Relaxed structures: amorphous Mo51Ti37Co12

A learned potential made each cell by melting and quenching, and DFT then relaxed it at 0 K.

A cell of the glass, with its volume free (12 Co, 51 Mo and 37 Ti atoms), relaxed in r2SCAN:
100
Lattice="11.5879 0 0 0 11.5879 0 0 0 11.5879" pbc="T T T"
Co 0.055 5.059 0.024
Mo 9.315 3.641 0.179
Ti 0.72 7.49 0.221
Ti 8.16 8.468 0.187
Ti 0.78 2.764 0.278
Co 5.573 7.9 0.362
Mo 7.549 6.007 0.589
Ti 3.903 10.268 0.565
Mo 2.356 5.531 0.833
Co 6.42 10.367 0.91
Ti 6.513 3.446 0.968
Ti 7.92 1.172 1.277
Mo 3.56 3.471 1.358
Mo 5.261 5.775 1.842
Mo 1.424 9.692 1.758
Ti 4.966 1.164 1.863
Ti 10.282 5.66 1.853
Mo 2.317 0.762 2.032
Ti 3.468 7.772 2.017
Ti 8.913 10.431 1.963
Mo 11.312 0.118 2.067
Mo 10.55 8.497 2.246
Mo 9.935 2.69 2.293
Ti 6.442 8.468 2.544
Mo 0.793 3.93 2.627
Co 0.825 6.702 2.633
Co 8.551 7.262 2.943
Ti 7.789 4.831 3.056
Mo 6.73 11.083 3.217
Mo 3.966 9.87 3.28
Mo 5.24 3.61 3.586
Mo 3.009 5.507 3.621
Mo 7.258 2.118 3.823
Mo 2.867 2.59 3.88
Ti 1.614 8.357 4.044
Ti 9.276 0.623 4.217
Mo 5.819 6.366 4.201
Ti 0.216 1.864 4.265
Mo 11.01 10.225 4.252
Mo 4.408 0.483 4.402
Mo 1.754 11.257 4.474
Ti 10.727 7.021 4.576
Ti 8.522 9.206 4.588
Ti 9.768 4.021 4.75
Mo 1.005 4.465 5.115
Mo 5.643 9.271 5.266
Mo 8.355 6.481 5.536
Mo 3.9 7.367 5.507
Mo 6.849 4.063 5.655
Co 3.005 9.637 5.807
Mo 6.914 11.404 5.759
Mo 3.91 4.547 5.947
Mo 5.297 2.033 6.181
Ti 2.241 1.82 6.312
Mo 8.479 1.811 6.425
Mo 1.632 6.713 6.374
Ti 0.381 9.329 6.404
Mo 11.337 0.446 6.618
Co 9.787 8.364 6.665
Mo 11.089 2.96 6.9
Ti 6.173 6.396 6.916
Mo 10.934 5.738 6.978
Mo 9.282 10.673 7.034
Ti 4.292 11.178 7.045
Ti 7.322 8.83 7.339
Mo 8.605 4.245 7.48
Ti 1.755 4.259 7.718
Co 4.901 8.634 7.867
Mo 2.424 8.568 8.041
Mo 1.757 11.22 8.155
Mo 5.158 4.313 8.268
Ti 3.811 6.317 8.299
Mo 8.873 6.579 8.3
Ti 6.777 11.343 8.329
Ti 6.649 2.353 8.453
Ti 3.772 1.951 8.623
Ti 9.467 1.659 8.853
Ti 11.29 8.202 8.908
Mo 0.829 1.889 9.071
Mo 10.85 10.871 9.12
Co 8.796 8.927 9.346
Ti 10.823 4.269 9.463
Mo 1.249 6.283 9.478
Mo 6.657 6.948 9.644
Mo 3.72 10.59 9.581
Mo 7.57 4.398 9.977
Mo 5.954 9.428 10.053
Ti 2.579 4.163 10.183
Co 1.571 9.176 10.313
Ti 8.328 10.974 10.513
Co 7.677 1.884 10.602
Co 5.153 2.86 10.655
Ti 3.504 7.74 10.67
Ti 5.707 0.513 10.777
Mo 9.699 6.591 10.761
Ti 4.969 5.248 10.958
Mo 3.12 1.375 11.135
Mo 1.151 11.395 11.18
Ti 10.297 1.107 11.343
Mo 10.654 9.68 11.458

A cell of the glass, with its volume free (12 Co, 51 Mo and 37 Ti atoms), relaxed in r2SCAN:
100
Lattice="11.584 0 0 0 11.584 0 0 0 11.584" pbc="T T T"
Mo 1.422 4.45 0.023
Co 6.448 6.424 0.008
Ti 6.247 2.519 0.25
Mo 1.686 7.291 0.475
Mo 8.609 8.426 0.541
Ti 11.265 0.303 0.634
Co 8.482 1.284 0.596
Mo 3.441 2.895 0.748
Mo 10.466 3.322 0.686
Ti 4.463 10.02 1.024
Mo 4.051 7.397 1.236
Mo 2.328 0.483 1.538
Ti 8.843 5.831 1.611
Mo 7.37 10.505 1.596
Ti 5.942 4.971 1.665
Mo 10.88 7.83 1.975
Ti 4.934 0.841 2.084
Mo 0.159 5.379 2.086
Ti 6.406 7.846 2.095
Mo 10.088 10.365 2.111
Mo 0.834 2.771 2.22
Mo 8.037 3.388 2.228
Ti 3.038 4.935 2.228
Mo 1.502 9.503 2.165
Mo 10.05 1.506 2.818
Co 5.156 3.049 2.883
Ti 7.387 1.146 3.27
Mo 1.778 7.204 3.433
Mo 4.02 8.676 3.525
Mo 0.757 0.008 3.572
Ti 8.611 8.638 3.583
Mo 2.814 2.215 3.724
Co 3.43 11.056 3.667
Mo 10.084 3.957 3.766
Mo 4.891 6.092 3.827
Mo 6.152 10.369 3.793
Mo 7.748 6.021 3.964
Mo 10.528 6.413 4.186
Ti 1.387 4.729 4.541
Ti 11.171 9.047 4.493
Mo 6.731 3.622 4.563
Mo 9.303 11.34 4.57
Ti 4.933 1.311 4.981
Mo 0.412 2.206 5.063
Mo 4.014 4.185 5.146
Mo 6.363 7.937 5.145
Mo 2.019 9.351 5.279
Ti 9.198 2.213 5.584
Ti 3.483 7.021 5.849
Co 0.679 6.938 5.894
Ti 4.764 10.166 5.906
Ti 2.437 0.272 5.959
Mo 8.043 9.648 6.194
Mo 11.366 11.393 6.179
Mo 7.105 0.638 6.327
Mo 8.251 5.03 6.255
Mo 9.409 7.388 6.268
Co 5.854 5.72 6.421
Ti 10.81 4.562 6.521
Ti 3.082 2.631 6.84
Mo 5.995 3.032 6.954
Mo 1.63 4.912 7.194
Mo 11.44 9.13 7.216
Mo 9.315 0.046 7.726
Co 2.185 7.588 7.713
Ti 0.25 1.97 7.819
Ti 7.253 7.352 7.806
Mo 4.908 8.56 7.774
Mo 4.8 0.448 7.892
Ti 4.084 5.285 8.003
Mo 8.966 3.044 8.066
Ti 2.472 9.996 8.083
Ti 11.245 6.822 8.314
Mo 6.815 10.38 8.444
Co 9.248 5.585 8.477
Co 2.456 0.8 8.769
Ti 6.729 4.669 8.96
Ti 9.249 8.975 8.968
Ti 7.287 1.538 9.247
Ti 11.435 11.072 9.296
Mo 4.859 2.704 9.384
Mo 2.421 3.345 9.361
Ti 11.246 4.148 9.447
Co 5.526 6.718 9.473
Mo 1.823 6.082 9.629
Co 0.914 8.544 9.617
Co 4.271 10.299 9.761
Mo 9.991 1.673 10.011
Ti 3.591 8.075 10.071
Mo 8.387 6.674 10.307
Ti 6.385 8.879 10.634
Mo 8.807 10.863 10.715
Ti 1.015 1.801 10.795
Ti 8.542 3.983 10.814
Ti 3.759 0.828 10.896
Ti 4.193 5.159 10.928
Mo 6.205 0.003 11.024
Ti 1.997 10.264 10.996
Mo 10.797 6.239 11.124
Ti 11.047 9.082 11.271

A cell of the glass, with its volume free (12 Co, 51 Mo and 37 Ti atoms), relaxed in r2SCAN:
100
Lattice="11.6149 0 0 0 11.6149 0 0 0 11.6149" pbc="T T T"
Mo 9.438 0.174 0.071
Mo 0.759 0.973 0.098
Mo 5.995 9.121 0.064
Mo 6.58 1.445 0.364
Mo 11.171 7.757 0.351
Ti 7.007 6.198 0.468
Mo 1.959 3.707 0.763
Mo 2.131 6.874 0.897
Mo 3.594 9.205 0.945
Mo 11.48 5.31 1.275
Co 4.996 7.258 1.498
Mo 1.112 9.695 1.499
Mo 4.848 11.344 1.683
Ti 4.502 2.408 1.832
Ti 7.481 10.66 1.795
Mo 9.106 4.404 1.914
Co 7.308 8.204 1.932
Mo 6.732 3.757 2.041
Ti 4.3 5.224 1.982
Mo 10.028 9.754 2.041
Mo 2.329 0.505 2.085
Mo 9.05 1.809 2.089
Mo 9.29 6.949 2.073
Co 11.163 0.445 2.28
Ti 0.266 2.823 2.535
Mo 6.721 1.309 3.15
Mo 1.699 5.385 3.157
Ti 11.585 7.677 3.26
Ti 5.376 8.742 3.28
Mo 2.703 7.746 3.385
Mo 2.982 3.142 3.547
Ti 6.894 6.083 3.563
Mo 3.106 10.18 3.822
Mo 10.561 5 3.934
Ti 0.236 10.524 4.036
Ti 8.231 8.809 4.096
Mo 8.98 0.031 4.224
Co 6.351 10.661 4.201
Mo 5.474 3.515 4.348
Ti 4.288 0.765 4.376
Mo 1.432 1.142 4.596
Mo 10.617 2.021 4.712
Ti 8.277 3.356 4.653
Mo 1.063 3.764 5.192
Ti 3.726 5.479 5.241
Mo 0.843 6.334 5.548
Mo 9.289 6.547 5.459
Co 6.488 7.946 5.617
Ti 3.765 8.156 5.736
Ti 6.687 1.204 5.806
Ti 10.393 8.901 5.759
Mo 1.302 8.783 6.005
Ti 3.323 2.704 6.247
Ti 5.324 10.192 6.266
Ti 6.786 5.419 6.369
Mo 8.067 10.433 6.384
Mo 2.472 11.094 6.405
Ti 10.27 4.312 6.623
Ti 11.187 11.276 6.685
Ti 9.336 1.498 7.012
Co 5.697 3.147 6.972
Ti 0.666 2.073 7.27
Ti 8.32 7.869 7.404
Mo 4.469 0.48 7.666
Mo 1.52 4.689 7.697
Ti 11.188 6.897 7.767
Mo 5.359 7.254 7.782
Mo 7.986 3.359 7.951
Ti 4.363 4.915 8.097
Mo 2.412 6.976 8.105
Mo 7.065 0.289 8.182
Co 9.102 5.821 8.415
Mo 0.498 9.556 8.392
Ti 3.461 9.309 8.45
Mo 3.413 2.498 8.779
Ti 6.448 9.342 8.874
Ti 9.294 10.309 8.851
Mo 1.895 0.118 9.047
Mo 10.362 3.589 9.062
Ti 6.796 5.31 9.318
Ti 10.93 0.853 9.357
Ti 6.023 2.281 9.478
Co 10.151 7.976 9.612
Co 8.608 1.569 9.778
Co 7.574 7.483 9.767
Mo 1.2 2.909 9.853
Ti 0.393 5.651 10.211
Mo 1.663 8.339 10.342
Ti 4.763 11.111 10.309
Mo 2.92 5.049 10.445
Ti 4.607 7.194 10.403
Co 7.26 11.12 10.552
Mo 9.423 5.821 10.932
Mo 11.253 10.202 10.892
Ti 3.553 1.745 11.149
Mo 7.971 3.544 11.19
Mo 5.167 4.053 11.196
Co 2.504 10.92 11.222
Ti 8.645 8.854 11.392
Mo 10.612 2.926 11.513

A cell of the glass, with its volume free (12 Co, 51 Mo and 37 Ti atoms), relaxed in r2SCAN:
100
Lattice="11.5955 0 0 0 11.5955 0 0 0 11.5955" pbc="T T T"
Ti 4.512 2.811 0.018
Mo 6.801 0.698 0.283
Ti 0.324 6.011 0.534
Ti 8.419 6.185 0.462
Mo 2.111 0.965 0.616
Mo 0.562 3.11 0.8
Mo 3.194 7.079 0.769
Ti 7.293 3.459 0.97
Ti 5.919 7.449 1.181
Ti 0.841 8.901 1.301
Mo 4.322 0.022 1.383
Mo 9.452 1.792 1.388
Mo 11.491 0.169 1.689
Ti 2.663 4.16 1.727
Mo 5.229 4.939 1.756
Mo 9.049 10.796 1.783
Mo 6.441 10.036 2.027
Mo 9.792 4.341 2.094
Mo 3.884 8.937 2.162
Mo 8.342 8.35 2.265
Mo 4.679 2.32 2.518
Ti 10.396 6.914 2.599
Mo 6.992 1.04 2.797
Mo 7.526 5.917 3.017
Co 2.272 1.365 3.205
Mo 1.588 7.36 3.249
Mo 2.074 10.344 3.194
Mo 0.641 4.957 3.418
Ti 11.326 2.562 3.476
Mo 10.808 9.485 3.564
Ti 4.407 6.359 3.8
Co 9.545 0.524 3.872
Co 8.553 2.747 3.851
Mo 4.857 11.125 3.887
Mo 6.311 3.799 4.089
Mo 6.126 8.299 4.223
Mo 3.022 4.157 4.329
Ti 7.876 10.256 4.347
Mo 0.307 0.076 4.532
Mo 9.424 4.836 4.699
Ti 8.935 7.722 4.832
Mo 3.434 8.84 4.923
Mo 4.638 1.934 5.061
Mo 11.271 6.858 5.239
Ti 7.329 1.115 5.421
Ti 1.652 2.178 5.542
Mo 6.842 6.012 5.591
Ti 2.252 6.404 5.758
Mo 0.791 9.091 5.781
Ti 2.937 11.315 5.888
Ti 10.103 1.9 5.956
Mo 11.53 4.301 6.033
Ti 5.569 10.328 6.231
Mo 9.809 10.369 6.179
Ti 4.641 4.467 6.314
Ti 4.763 7.563 6.742
Ti 7.391 3.571 6.911
Ti 7.569 8.334 6.924
Mo 0.666 11.51 7.009
Co 10.151 8.102 7.126
Co 7.667 10.935 7.105
Mo 9.119 5.887 7.18
Ti 2.115 4.006 7.417
Ti 5.339 1.369 7.528
Co 2.953 1.457 7.773
Co 8.062 1.644 7.793
Mo 0.558 6.691 7.836
Mo 2.407 8.795 7.839
Co 0.458 2.202 8.012
Mo 6.22 5.88 8.191
Ti 10.028 3.569 8.343
Ti 10.088 0.433 8.415
Mo 3.213 6.013 8.483
Co 6.216 9.165 8.579
Mo 4.093 10.514 8.619
Ti 11.411 9.416 8.803
Mo 4.444 3.539 8.954
Mo 8.85 9.484 8.964
Ti 1.635 0.012 9.363
Mo 7.028 11.49 9.383
Ti 10.131 6.676 9.486
Mo 0.558 4.635 9.56
Mo 6.536 2.841 9.697
Co 8.051 4.854 9.696
Ti 4.313 7.779 9.751
Ti 2.155 2.61 9.977
Ti 7.33 7.584 9.975
Mo 4.368 0.76 10.192
Mo 1.303 7.643 10.225
Ti 8.694 1.988 10.342
Mo 11.297 1.735 10.518
Ti 5.589 5.423 10.748
Mo 2.757 5.16 10.882
Mo 9.579 11.1 10.888
Mo 9.95 4.163 11.132
Ti 5.516 9.812 11.1
Ti 2.82 9.865 11.117
Co 0.468 10.51 11.148
Ti 10.165 8.505 11.439
Co 7.776 9.381 11.514

A cell of the glass, with its volume free (12 Co, 51 Mo and 37 Ti atoms), relaxed in r2SCAN:
100
Lattice="11.6046 0 0 0 11.6046 0 0 0 11.6046" pbc="T T T"
Ti 1.731 6.395 0.004
Mo 1.082 9.609 0.026
Ti 6.683 8.159 0.085
Ti 7.946 10.751 0.058
Ti 3.781 8.234 0.185
Co 5.618 0.91 0.267
Mo 6.381 5.667 0.373
Mo 3.293 11.24 0.44
Mo 10.659 11.529 0.676
Mo 8.526 1.61 0.844
Ti 3.733 2.371 0.92
Mo 9.879 8.836 0.867
Mo 6.415 3.228 1.017
Ti 10.869 2.706 1.064
Mo 4.099 5.162 1.233
Mo 1.486 3.887 1.302
Mo 8.867 4.482 1.447
Mo 5.318 10.047 1.444
Ti 11.021 6.032 1.608
Mo 1.36 0.724 1.703
Mo 8.071 6.866 2.099
Mo 0.906 7.997 2.159
Ti 6.636 0.406 2.426
Co 9.117 10.931 2.483
Ti 5.136 7.4 2.636
Ti 2.687 9.686 2.639
Co 11.548 10.235 2.591
Mo 7.445 9.295 2.768
Mo 2.241 5.773 2.913
Ti 3.856 0.623 3.049
Co 6.555 4.942 3.031
Mo 8.458 2.627 3.205
Mo 10.591 1.21 3.342
Co 5.896 2.4 3.287
Mo 9.806 8.285 3.429
Co 1.727 2.56 3.498
Ti 3.885 3.536 3.566
Ti 11.325 3.937 3.672
Mo 9.15 5.378 4.112
Mo 1.225 0.108 4.16
Mo 5.45 9.946 4.232
Mo 0.176 6.506 4.358
Mo 7.948 0.498 4.681
Mo 4.727 5.742 4.672
Ti 2.827 7.614 4.736
Ti 7.164 7.053 4.782
Ti 10.208 10.618 4.905
Mo 0.674 8.993 4.965
Ti 5.381 1.039 5.224
Ti 6.765 3.73 5.313
Mo 3.339 10.623 5.251
Mo 9.3 2.925 5.621
Mo 2.834 1.878 5.708
Ti 1.972 4.659 5.691
Ti 0.118 2.134 5.866
Ti 9.754 7.565 5.872
Mo 7.797 9.955 5.908
Co 4.34 3.853 6.059
Mo 5.087 8.083 6.073
Mo 11.062 4.965 6.408
Ti 0.871 11.014 6.644
Mo 8.385 5.383 6.856
Co 7.175 1.068 7.013
Mo 0.841 7.374 7.106
Mo 2.946 9.047 7.242
Ti 9.549 0.676 7.262
Mo 3.355 6.34 7.398
Ti 5.724 5.376 7.539
Ti 7.475 8.045 7.549
Ti 5.348 10.715 7.483
Ti 5.215 2.273 7.684
Ti 10.31 9.397 7.695
Mo 2.881 0.48 7.807
Mo 7.78 3.248 8.152
Ti 1.362 2.773 8.267
Mo 10.357 3.309 8.279
Co 3.449 3.887 8.261
Co 0.1 0.688 8.435
Ti 9.984 6.352 8.637
Ti 7.866 10.727 8.677
Mo 1.274 5.491 8.821
Co 0.989 9.871 8.818
Ti 5.119 8.09 9.078
Mo 7.225 5.988 9.45
Co 2.344 7.84 9.505
Ti 3.161 10.23 9.68
Ti 3.893 1.398 9.919
Ti 6.915 1.428 9.922
Mo 8.575 8.643 9.889
Mo 4.073 5.888 10.016
Mo 10.469 10.565 9.951
Mo 9.68 1.503 10.075
Mo 5.495 3.641 10.156
Mo 11.463 7.776 10.221
Mo 5.659 10.407 10.367
Mo 8.44 3.86 10.543
Ti 1.095 1.026 10.611
Mo 2.488 3.839 10.605
Ti 11.22 4.584 10.629
Mo 9.072 6.533 11.233

A cell of the glass, with its volume free (12 Co, 51 Mo and 37 Ti atoms), relaxed in r2SCAN:
100
Lattice="11.6176 0 0 0 11.6176 0 0 0 11.6176" pbc="T T T"
Ti 7.703 6.95 0.146
Ti 0.23 4.379 0.478
Mo 3.549 1.278 0.603
Mo 3.201 8.433 0.569
Mo 9.364 11.5 0.676
Ti 7.037 4.076 0.833
Mo 0.133 1.266 0.877
Mo 9.474 2.703 0.904
Ti 6.788 1.262 1.094
Mo 3.68 4.294 1.18
Ti 7.321 9.976 1.335
Mo 4.877 10.795 1.317
Mo 0.722 7.848 1.646
Ti 9.63 8.45 1.603
Mo 2.108 10.937 1.609
Ti 5.644 8.072 1.923
Ti 9.646 5.561 2.059
Mo 3.355 6.688 2.308
Ti 2.068 2.573 2.393
Mo 11.027 10.415 2.394
Mo 5.017 2.628 2.521
Mo 6.001 5.465 2.644
Co 7.841 7.122 2.624
Mo 10.937 3.187 2.906
Ti 1.019 5.467 2.883
Co 3.64 9.103 3.095
Mo 7.966 3.377 3.215
Co 8.336 10.861 3.211
Ti 9.463 1.103 3.292
Mo 0.736 0.71 3.689
Ti 3.537 0.129 3.805
Ti 6.513 0.94 3.851
Mo 1.416 9.45 3.897
Mo 3.534 4.482 3.991
Ti 8.015 8.827 4.137
Ti 10.756 7.535 4.153
Mo 5.689 10.029 4.16
Co 0.952 3.542 4.521
Co 10.504 5.008 4.47
Ti 5.197 7.009 4.573
Co 2.476 7.262 4.618
Ti 8.24 6.072 4.658
Mo 10.552 10.319 4.829
Mo 6.235 4.128 4.903
Co 4.684 2.341 5.322
Mo 10.823 1.368 5.679
Ti 2.342 2.268 5.683
Ti 8.905 3.534 5.667
Ti 1.321 5.546 5.706
Ti 3.552 9.323 5.736
Co 7.286 1.797 5.886
Ti 7.906 11.08 5.961
Ti 1.51 11.189 6.087
Co 6.395 8.813 6.321
Ti 4.985 0.303 6.365
Ti 0.548 8.503 6.417
Mo 4.062 4.686 6.453
Mo 9.068 8.314 6.565
Mo 10.296 6.133 6.745
Mo 11.222 3.704 6.96
Ti 6.959 5.841 7.064
Mo 4.516 7.238 7.058
Mo 10.394 10.808 7.254
Ti 6.301 3.025 7.725
Mo 9.151 1.532 7.842
Mo 0.61 1.355 7.941
Ti 2.059 6.652 7.99
Co 2.732 9.081 7.955
Co 3.113 11.466 8.022
Co 6.67 0.617 8.133
Ti 3.574 2.229 8.198
Mo 1.858 4.005 8.228
Mo 8.997 4.133 8.336
Mo 5.262 9.954 8.269
Mo 8.097 9.857 8.421
Mo 10.753 8.496 8.847
Mo 0.869 10.313 8.776
Mo 4.453 5.036 8.891
Mo 8.976 6.753 9.123
Mo 6.538 7.493 9.067
Ti 11.553 5.461 9.308
Mo 3.998 7.649 9.595
Mo 6.954 4.938 9.797
Ti 10.991 2.685 9.893
Ti 10.301 11.554 9.877
Ti 4.886 0.489 9.975
Mo 1.376 7.977 10.201
Mo 1.641 0.703 10.267
Ti 7.958 2.34 10.288
Ti 7.39 11.387 10.4
Ti 3.146 10.181 10.466
Mo 2.116 3.116 10.635
Mo 8.966 9.159 10.709
Ti 5.104 3.051 10.755
Mo 5.775 9.139 10.914
Mo 9.377 4.713 10.951
Mo 2.371 5.77 11.137
Mo 10.761 6.973 11.364
Mo 5.125 6.131 11.531
Mo 0.141 9.874 11.556
